Relaxed structures: P63/mmc CrSb(0001) on R-3m Ca2PI(0001)

2 cells of CrSb(0001) on 2 of Ca2PI(0001), with [11-20] along [11-20]; the film is strained by +3.1% and +3.1% in the plane and −3.4% along its normal. The learned potential PET-MAD placed the film on the substrate, for up to three pairs of terminations. DFT then relaxed up to 6 Å on each side of the interface, with the rest of the substrate held and the rest of the film rigid, and the same atoms of each slab alone.

The interface (12 Ca, 10 Cr, 6 I, 6 P and 10 Sb atoms), relaxed in r2SCAN+rVV10:
44
Lattice="-2.1445 3.7144 0 -6.4335 -3.7144 0 0 0 50.4" pbc="T T F"
I -2.27 1.164 7.651
Ca -2.283 3.631 9.697
Ca -4.184 0.055 9.876
P -6.433 -1.239 11.083
P -4.295 2.469 11.319
Ca -6.489 1.204 12.559
Ca -2.096 1.263 12.639
I -4.289 0 14.872
I 0 0 14.872
Ca -6.434 -1.238 17.155
Ca -2.145 -1.238 17.155
P -4.289 -2.476 18.562
P -2.145 1.238 18.562
Ca -4.289 0 19.969
Ca 0 0 19.969
I -6.434 -1.238 22.252
I -2.145 -1.238 22.252
Ca -4.317 -2.491 24.496
Ca -2.135 1.246 24.525
P -6.423 -3.706 25.927
P -4.321 -0.017 25.887
Ca -2.176 -1.255 27.265
Ca -6.427 -1.232 27.357
I -2.22 1.195 29.291
Cr -4.253 0.022 30.865
Cr -0.042 -0.023 30.899
Sb -6.368 -1.199 32.149
Sb -2.191 -1.264 32.337
Cr -6.412 -3.701 33.514
Cr -4.296 -0.003 33.582
Sb -4.293 -2.478 34.891
Sb -2.143 1.24 34.864
Cr -6.431 -3.712 36.237
Cr -4.287 0.002 36.237
Sb -6.431 -1.236 37.566
Sb -2.142 -1.236 37.566
Cr -6.431 -3.712 38.894
Cr -4.287 0.002 38.894
Sb -4.287 -2.474 40.223
Sb -2.142 1.24 40.223
Cr -6.431 -3.712 41.552
Cr -4.287 0.002 41.552
Sb -6.431 -1.236 42.88
Sb -2.142 -1.236 42.88

The strained slab of P63/mmc CrSb(0001) alone (10 Cr and 10 Sb atoms), relaxed in r2SCAN+rVV10:
20
Lattice="-2.1445 3.7144 0 -6.4335 -3.7144 0 0 0 25.6" pbc="T T F"
Cr -4.31 -0.013 6.836
Cr -2.165 3.702 6.836
Sb -6.453 -1.25 8.037
Sb -4.308 2.465 8.037
Cr -4.307 -0.011 9.43
Cr -2.163 3.703 9.43
Sb -6.46 1.222 10.764
Sb -2.171 1.222 10.764
Cr -4.312 -0.014 12.136
Cr -2.167 3.701 12.136
Sb -6.456 -1.252 13.464
Sb -4.312 2.463 13.464
Cr -4.312 -0.014 14.793
Cr -2.167 3.701 14.793
Sb -6.456 1.224 16.122
Sb -2.167 1.224 16.122
Cr -4.312 -0.014 17.45
Cr -2.167 3.701 17.45
Sb -6.456 -1.252 18.779
Sb -4.312 2.463 18.779

The interface (12 Ca, 10 Cr, 6 I, 6 P and 10 Sb atoms), relaxed in r2SCAN+rVV10:
44
Lattice="-2.1445 3.7144 0 -6.4335 -3.7144 0 0 0 50.4" pbc="T T F"
I -2.27 1.164 6.888
Ca -2.283 3.631 8.935
Ca -4.184 0.055 9.113
P -6.433 -1.239 10.32
P -4.295 2.469 10.556
Ca -6.489 1.204 11.797
Ca -2.096 1.263 11.876
I -4.289 0 14.11
I 0 0 14.11
Ca -6.434 -1.238 16.393
Ca -2.145 -1.238 16.393
P -4.289 -2.476 17.8
P -2.145 1.238 17.8
Ca -4.289 0 19.207
Ca 0 0 19.207
I -6.434 -1.238 21.49
I -2.145 -1.238 21.49
Ca -2.177 1.216 23.726
Ca -6.389 1.26 23.787
P -8.565 0.004 25.049
P -4.292 -0.006 25.254
Ca -6.523 -1.294 26.475
Ca -4.169 2.541 26.626
I -2.036 1.296 28.651
Sb -6.264 -1.167 31.799
Sb -4.118 2.548 31.82
Cr -8.406 0.073 32.827
Cr -4.123 0.07 32.824
Sb -6.266 1.308 34.203
Sb -1.982 1.305 34.21
Cr -8.411 0.07 35.555
Cr -4.123 0.069 35.553
Sb -6.265 -1.167 36.921
Sb -4.121 2.547 36.921
Cr -8.41 0.071 38.249
Cr -4.121 0.071 38.249
Sb -6.265 1.309 39.578
Sb -1.976 1.309 39.578
Cr -8.41 0.071 40.907
Cr -4.121 0.071 40.907
Sb -6.265 -1.167 42.235
Sb -4.121 2.547 42.235
Cr -8.41 0.071 43.564
Cr -4.121 0.071 43.564

The strained slab of P63/mmc CrSb(0001) alone (10 Cr and 10 Sb atoms), relaxed in r2SCAN+rVV10:
20
Lattice="-2.1445 3.7144 0 -6.4335 -3.7144 0 0 0 25.6" pbc="T T F"
Sb -6.271 -1.169 7.004
Sb -4.127 2.546 7.004
Cr -8.414 0.07 8.03
Cr -4.125 0.07 8.03
Sb -6.273 1.307 9.416
Sb -1.984 1.307 9.416
Cr -8.417 0.068 10.77
Cr -4.128 0.068 10.77
Sb -6.273 -1.17 12.136
Sb -4.128 2.544 12.136
Cr -8.417 0.068 13.464
Cr -4.128 0.068 13.464
Sb -6.273 1.306 14.793
Sb -1.984 1.306 14.793
Cr -8.417 0.068 16.122
Cr -4.128 0.068 16.122
Sb -6.273 -1.17 17.45
Sb -4.128 2.544 17.45
Cr -8.417 0.068 18.779
Cr -4.128 0.068 18.779
